Relaxed structures: R-3m AgScO2(0001) on Ibam SiS2(100)

6 cells of AgScO2(0001) on 1 of SiS2(100), with [1-100] along [001]; the film is strained by −0.3% and −1.1% in the plane and +0.4% along its normal. The learned potential PET-MAD placed the film on the substrate, for up to three pairs of terminations. DFT then relaxed up to 6 Å on each side of the interface, with the rest of the substrate held and the rest of the film rigid, and the same atoms of each slab alone.

The interface (18 Ag, 36 O, 28 S, 18 Sc and 14 Si atoms), relaxed in r2SCAN+rVV10:
114
Lattice="5.5245 0 0 0 9.4937 0 0 0 51.84" pbc="T T F"
S 0.016 1.127 6.612
S 2.779 8.351 6.603
Si 1.398 9.482 7.77
Si 4.161 9.481 7.771
S 2.78 1.13 8.925
S 0.018 8.331 8.917
S 0.009 3.623 9.467
S 2.771 5.868 9.474
Si 1.39 4.743 10.643
Si 4.152 4.742 10.643
S 2.772 3.606 11.804
S 0.009 5.869 11.813
S 0 1.128 12.272
S 2.762 8.365 12.272
Si 1.381 0 13.439
Si 4.143 0 13.439
S 2.762 1.128 14.607
S 0 8.365 14.607
S 0 3.619 15.062
S 2.762 5.875 15.062
Si 1.381 4.747 16.229
Si 4.143 4.747 16.229
S 2.762 3.619 17.396
S 0 5.875 17.396
S 0 1.128 17.852
S 2.762 8.365 17.852
Si 1.381 0 19.019
Si 4.143 0 19.019
S 2.762 1.128 20.186
S 0 8.365 20.186
S 5.515 3.597 20.649
S 2.754 5.861 20.68
Si 1.369 4.718 21.832
Si 4.137 4.716 21.834
S 2.751 3.595 23.009
S 5.515 5.829 23.013
S 2.7 8.631 23.397
S 5.462 1.432 23.709
Si 1.318 0.127 24.679
Si 4.081 0.13 24.676
S 5.456 8.277 25.596
S 2.701 1.11 26.019
Ag 2.769 2.81 27.787
Ag 5.344 7.403 27.794
Ag 2.673 8.931 27.811
O 1.784 4.273 29.248
O 1.766 1.123 29.309
O 4.473 2.72 29.298
O 4.534 5.95 29.291
O 1.742 7.502 29.258
O 4.491 9.036 29.333
Sc 0.808 2.732 30.273
Sc 3.608 4.325 30.313
Sc 0.851 5.847 30.28
Sc 3.586 1.168 30.401
Sc 3.604 7.453 30.439
Sc 0.81 9.081 30.392
O 5.43 1.162 31.387
O 2.65 2.751 31.38
O 5.446 4.315 31.356
O 2.655 5.878 31.374
O 5.46 7.452 31.385
O 2.652 9.05 31.398
Ag 5.432 1.147 33.45
Ag 2.67 2.729 33.45
Ag 5.432 4.311 33.45
Ag 2.67 5.893 33.45
Ag 5.432 7.476 33.45
Ag 2.67 9.058 33.45
O 5.434 1.147 35.52
O 2.672 2.729 35.52
O 5.434 4.311 35.52
O 2.672 5.894 35.52
O 5.434 7.476 35.52
O 2.672 9.058 35.52
Sc 1.749 1.146 36.559
Sc 4.511 2.729 36.559
Sc 1.749 4.311 36.559
Sc 4.511 5.893 36.559
Sc 1.749 7.475 36.559
Sc 4.511 9.058 36.559
O 3.588 1.146 37.598
O 0.826 2.728 37.598
O 3.588 4.31 37.598
O 0.826 5.893 37.598
O 3.588 7.475 37.598
O 0.826 9.057 37.598
Ag 3.591 1.147 39.668
Ag 0.829 2.729 39.668
Ag 3.591 4.311 39.668
Ag 0.829 5.893 39.668
Ag 3.591 7.476 39.668
Ag 0.829 9.058 39.668
O 3.563 1.151 41.733
O 0.861 2.733 41.722
O 3.563 4.315 41.733
O 0.861 5.897 41.722
O 3.563 7.48 41.733
O 0.861 9.062 41.722
Sc 5.41 1.152 42.698
Sc 5.41 4.317 42.698
Sc 5.41 7.481 42.698
Sc 2.687 2.734 42.819
Sc 2.687 5.899 42.819
Sc 2.687 9.063 42.819
O 1.726 1.151 43.839
O 4.522 2.733 43.759
O 1.726 4.316 43.839
O 4.522 5.897 43.759
O 1.726 7.48 43.839
O 4.522 9.062 43.759
Ag 0.712 2.731 45.252
Ag 0.712 5.895 45.252
Ag 0.712 9.06 45.252

The strained slab of R-3m AgScO2(0001) alone (18 Ag, 36 O and 18 Sc atoms), relaxed in r2SCAN+rVV10:
72
Lattice="5.5245 0 0 0 9.4937 0 0 0 30.72" pbc="T T F"
Ag 0.029 1.152 6.637
Ag 0.029 4.319 6.638
Ag 0.03 7.484 6.637
O 4.522 2.736 8.048
O 4.522 5.901 8.048
O 4.522 9.065 8.049
O 1.706 1.153 8.147
O 1.706 4.318 8.147
O 1.706 7.483 8.147
Sc 3.55 1.154 9.072
Sc 3.55 4.318 9.072
Sc 3.55 7.483 9.072
Sc 0.833 2.736 9.236
Sc 0.833 5.9 9.237
Sc 0.833 9.065 9.238
O 5.371 1.154 10.189
O 2.687 2.736 10.173
O 5.371 4.318 10.189
O 2.687 5.9 10.173
O 5.371 7.482 10.19
O 2.688 9.065 10.173
Ag 5.417 1.151 12.251
Ag 2.654 2.733 12.251
Ag 5.417 4.316 12.251
Ag 2.654 5.898 12.251
Ag 5.417 7.48 12.251
Ag 2.654 9.063 12.251
O 5.418 1.151 14.322
O 2.656 2.734 14.322
O 5.418 4.316 14.322
O 2.656 5.898 14.322
O 5.418 7.481 14.322
O 2.656 9.063 14.322
Sc 1.733 1.151 15.36
Sc 4.495 2.733 15.36
Sc 1.733 4.316 15.36
Sc 4.495 5.898 15.36
Sc 1.733 7.48 15.36
Sc 4.495 9.062 15.36
O 3.572 1.15 16.399
O 0.81 2.732 16.399
O 3.572 4.315 16.399
O 0.81 5.897 16.399
O 3.572 7.479 16.399
O 0.81 9.062 16.399
Ag 3.575 1.151 18.47
Ag 0.813 2.733 18.47
Ag 3.575 4.316 18.47
Ag 0.813 5.898 18.47
Ag 3.575 7.48 18.47
Ag 0.813 9.063 18.47
O 3.547 1.155 20.534
O 0.845 2.737 20.523
O 3.547 4.32 20.534
O 0.845 5.902 20.523
O 3.547 7.484 20.534
O 0.845 9.066 20.523
Sc 5.394 1.157 21.499
Sc 5.394 4.321 21.499
Sc 5.394 7.486 21.499
Sc 2.671 2.739 21.62
Sc 2.671 5.903 21.62
Sc 2.671 9.068 21.62
O 1.71 1.156 22.64
O 4.506 2.737 22.561
O 1.71 4.32 22.64
O 4.506 5.902 22.561
O 1.71 7.485 22.64
O 4.506 9.066 22.561
Ag 0.696 2.735 24.053
Ag 0.696 5.9 24.053
Ag 0.696 9.065 24.053
